Relaxed point defects in NaAsSi5CaMg4Cr4O24 (I-4c2)

Each is one defect in a periodic cell, named by the atoms that it adds and removes. Nearby atoms may have rearranged, and its site needn't be the most stable one. Unless it was free, the lattice is the bulk crystal's, which may come from another functional.

One O vacancy (As2Ca2Cr8Mg8Na2O47Si10), relaxed in r2SCAN+U:
79
Lattice="5.834 5.834 -6.0076 5.834 5.834 6.0076 5.834 -5.834 6.0076" pbc="T T T"
O 8.224 6.201 -3.372
Na 5.86 5.787 -2.971
O 5.467 3.445 -2.62
O 9.115 3.995 -2.063
Mg 7.286 2.839 -1.643
Si 4.383 2.914 -1.518
Si 10.214 2.921 -1.489
Cr 8.751 5.837 -1.504
O 6.946 5.127 -1.007
O 9.172 1.815 -0.881
O 8.358 7.669 -0.947
O 5.418 2.373 -0.36
O 11.296 3.443 -0.354
Ca 5.811 0.005 -0.001
As 11.594 0.218 0.102
O 3.46 0.411 0.38
O 9.317 5.42 0.379
O 7.627 3.303 0.979
O 9.816 9.143 0.951
O 12.346 10.587 1.029
O 5.082 4.726 1.055
Mg 2.856 -1.425 1.486
Si 8.737 -1.423 1.508
Si 2.917 1.453 1.534
Cr 5.798 2.932 1.533
Cr 11.689 2.947 1.53
Si 8.759 4.362 1.506
Cr 11.656 8.791 1.506
Mg 8.854 7.282 1.679
Mg 8.466 1.499 1.764
O 5.154 -1.095 1.979
O 6.44 1.112 1.998
O 12.301 4.728 1.991
O 11.017 6.941 1.98
O 3.992 2.539 2.141
O 9.836 3.223 2.058
O 13.492 8.386 2.097
O 9.295 -0.293 2.579
O 8.258 5.431 2.632
Si 5.798 -0.007 3.013
Si 11.651 5.846 3.016
O 12.028 2.382 3.373
O 6.188 3.457 3.401
O 8.326 1.842 3.904
O 14.17 4.023 3.894
O 9.163 7.644 3.867
O 6.927 -0.639 4.016
O 4.716 0.644 4.045
O 10.564 5.157 4.023
O 12.754 6.513 4.024
Mg 7.282 -2.899 4.373
Cr 8.735 0.001 4.491
Mg 4.378 2.942 4.493
Si 7.257 2.944 4.522
Si 13.108 2.916 4.495
Mg 10.218 2.957 4.482
Cr 8.734 5.829 4.503
Cr 14.589 5.848 4.523
O 6.97 6.55 4.935
O 9.117 -1.83 5.015
O 10.538 0.719 4.969
O 16.371 5.166 5.008
O 8.366 4 5.112
O 6.205 2.371 5.646
O 12.043 3.457 5.63
Ca 5.833 0.009 6.006
As 11.656 0.013 6.035
O 8.188 0.391 6.385
O 13.976 5.441 6.384
O 9.84 2.521 6.928
O 7.661 -3.291 6.982
O 12.374 1.129 7.082
Si 8.742 1.457 7.518
Cr 11.65 2.938 7.537
Mg 8.673 -1.441 7.699
O 13.486 3.342 8.151
O 9.251 0.393 8.647
Na 11.657 -0.001 9.065
O 11.277 2.42 9.392
